Relaxed surfaces of LaPaNi2Si2 (P-3m1)

Miller indices refer to the conventional cell with roughly a = 4.1 Å, c = 7.8 Å. A slab's termination, or an adsorbate's site, needn't be the most stable one. Unless it was free, the lattice is the bulk crystal's, which may come from another functional.

A (0001) slab (4 La, 8 Ni, 4 Pa and 8 Si atoms), relaxed in r2SCAN:
24
Lattice="4.0864 0 0 0 7.0779 0 0 0 31.4532" pbc="T T F"
La 0 6.765 8.22
Si 2.043 1.189 9.701
Ni 0 2.244 10.035
Ni 2.043 5.83 10.005
Si 0 4.635 10.332
Pa 0 0.128 11.757
Pa 2.043 3.326 11.811
Ni 0 4.725 13.093
Ni 2.043 1.163 13.478
Si 2.043 5.887 13.542
Si 0 2.363 13.75
La 2.043 3.641 15.727
La 0 6.976 15.726
Si 2.043 1.176 17.703
Si 0 4.73 17.911
Ni 0 2.376 17.976
Ni 2.043 5.892 18.36
Pa 0 0.213 19.642
Pa 2.043 3.411 19.696
Si 2.043 5.982 21.121
Ni 2.043 1.295 21.418
Ni 0 4.787 21.448
Si 0 2.35 21.752
La 2.043 3.851 23.233

A (0001) slab (2 La, 4 Ni, 2 Pa and 4 Si atoms), relaxed in r2SCAN with the first 4 atoms held:
12
Lattice="4.0864 0 0 -2.0432 3.539 0 0 0 29.3154" pbc="T T F"
La 0 0 13.589
Si 2.043 1.18 15.727
Ni 0 2.359 15.824
Pa 0 0 17.542
Si 2.043 1.18 7.919
Ni 0 2.359 7.897
Pa 0 0 9.63
Ni 2.043 1.18 11.179
Si 0 2.359 11.549
Ni 2.043 1.18 19.208
Si 0 2.359 19.515
La 0 0 21.35

A (01-12) slab (5 La, 10 Ni, 5 Pa and 10 Si atoms), relaxed in r2SCAN:
30
Lattice="4.0864 0 0 0 10.6118 0 0 0 27.411" pbc="T T F"
La 0 10.309 8.274
Si 0 6.997 8.443
Pa 2.043 4.981 8.466
Si 0 2.913 8.76
Ni 2.043 1.687 8.986
Ni 2.043 8.051 9.139
Ni 0 5.11 10.238
Si 2.043 10.202 10.423
Pa 0 7.968 11.157
La 2.043 2.636 11.309
Si 2.043 5.714 11.376
Ni 0 0.018 11.5
Ni 2.043 7.357 13.02
Si 0 1.524 13.309
La 0 4.721 13.706
Pa 2.043 10.027 13.706
Si 0 7.918 14.102
Ni 2.043 2.084 14.391
Ni 0 9.424 15.911
Si 2.043 3.727 16.035
La 2.043 6.806 16.102
Pa 0 1.474 16.254
Si 2.043 9.852 16.988
Ni 0 4.332 17.173
Ni 2.043 1.391 18.272
Ni 2.043 7.754 18.425
Si 0 6.529 18.651
Pa 2.043 4.461 18.945
Si 0 2.445 18.968
La 0 9.745 19.137

A (10-12) slab (5 La, 10 Ni, 5 Pa and 10 Si atoms), relaxed in r2SCAN:
30
Lattice="4.0864 0 0 0 10.6118 0 0 0 27.281" pbc="T T F"
Si 2.043 3.251 8.022
La 0 5.611 8.308
Ni 0 8.965 8.432
Pa 2.043 0.366 8.552
Ni 0 2.369 8.57
Si 2.043 7.968 8.695
Si 0 1.138 10.531
Ni 2.043 6.631 10.651
Pa 0 8.739 10.934
La 2.043 3.494 11.093
Ni 2.043 0.246 11.223
Si 0 5.84 11.509
Si 2.043 9.399 13.042
Ni 0 4.459 13.444
La 0 1.17 13.64
Pa 2.043 6.476 13.64
Ni 0 8.493 13.837
Si 2.043 3.553 14.239
Si 0 7.113 15.772
Ni 2.043 2.094 16.058
La 2.043 9.458 16.188
Pa 0 4.213 16.347
Ni 2.043 6.321 16.63
Si 0 1.202 16.75
Si 2.043 4.984 18.586
Pa 2.043 1.974 18.728
Ni 0 10.583 18.711
Ni 0 3.987 18.849
La 0 7.341 18.973
Si 2.043 9.701 19.259

A (10-13) slab (10 La, 20 Ni, 10 Pa and 20 Si atoms), relaxed in r2SCAN with the first 18 atoms held:
60
Lattice="4.0864 0 0 0 26.4751 0 0 0 26.2089" pbc="T T F"
Ni 2.043 4.334 11.664
Ni 0 17.571 11.664
La 2.043 7.561 12.048
La 0 20.798 12.048
Ni 2.043 10.788 12.431
Ni 0 24.026 12.431
Si 0 9.784 13.057
Pa 0 12.76 13.104
Si 2.043 23.021 13.057
Pa 2.043 25.998 13.104
Si 2.043 2.5 13.151
Si 0 15.737 13.151
Ni 0 1.495 13.778
Ni 2.043 14.733 13.778
La 0 4.722 14.161
La 2.043 17.96 14.161
Ni 0 7.95 14.545
Ni 2.043 21.187 14.545
La 0 0.469 8.011
Si 2.043 2.416 8.813
Pa 2.043 5.424 8.901
Pa 0 18.7 8.879
Ni 0 3.584 9.07
Si 2.043 8.28 9.105
Si 0 15.779 9.143
Si 0 21.525 9.052
Ni 2.043 16.929 9.161
Ni 0 7.147 9.511
Ni 2.043 20.369 9.481
La 0 10.402 9.799
La 2.043 23.552 9.889
Ni 2.043 0.356 10.169
Ni 0 13.677 10.329
Si 2.043 12.486 10.846
Si 0 25.739 10.83
Si 0 5.187 10.926
Si 2.043 18.476 10.991
Pa 0 2.157 11.169
Pa 2.043 15.329 11.167
Pa 2.043 10.192 15.042
Pa 0 23.364 15.039
Si 2.043 7.045 15.218
Si 0 20.334 15.282
Si 2.043 13.035 15.362
Si 0 26.257 15.379
Ni 0 11.844 15.88
Ni 2.043 25.165 16.04
La 2.043 1.969 16.32
La 0 15.119 16.41
Ni 2.043 5.152 16.727
Ni 0 18.373 16.698
Ni 2.043 8.591 17.048
Si 0 9.742 17.066
Si 2.043 17.241 17.104
Ni 0 21.937 17.139
Si 0 3.996 17.157
Pa 0 6.821 17.33
Pa 2.043 20.097 17.307
Si 2.043 23.105 17.396
La 0 25.052 18.198
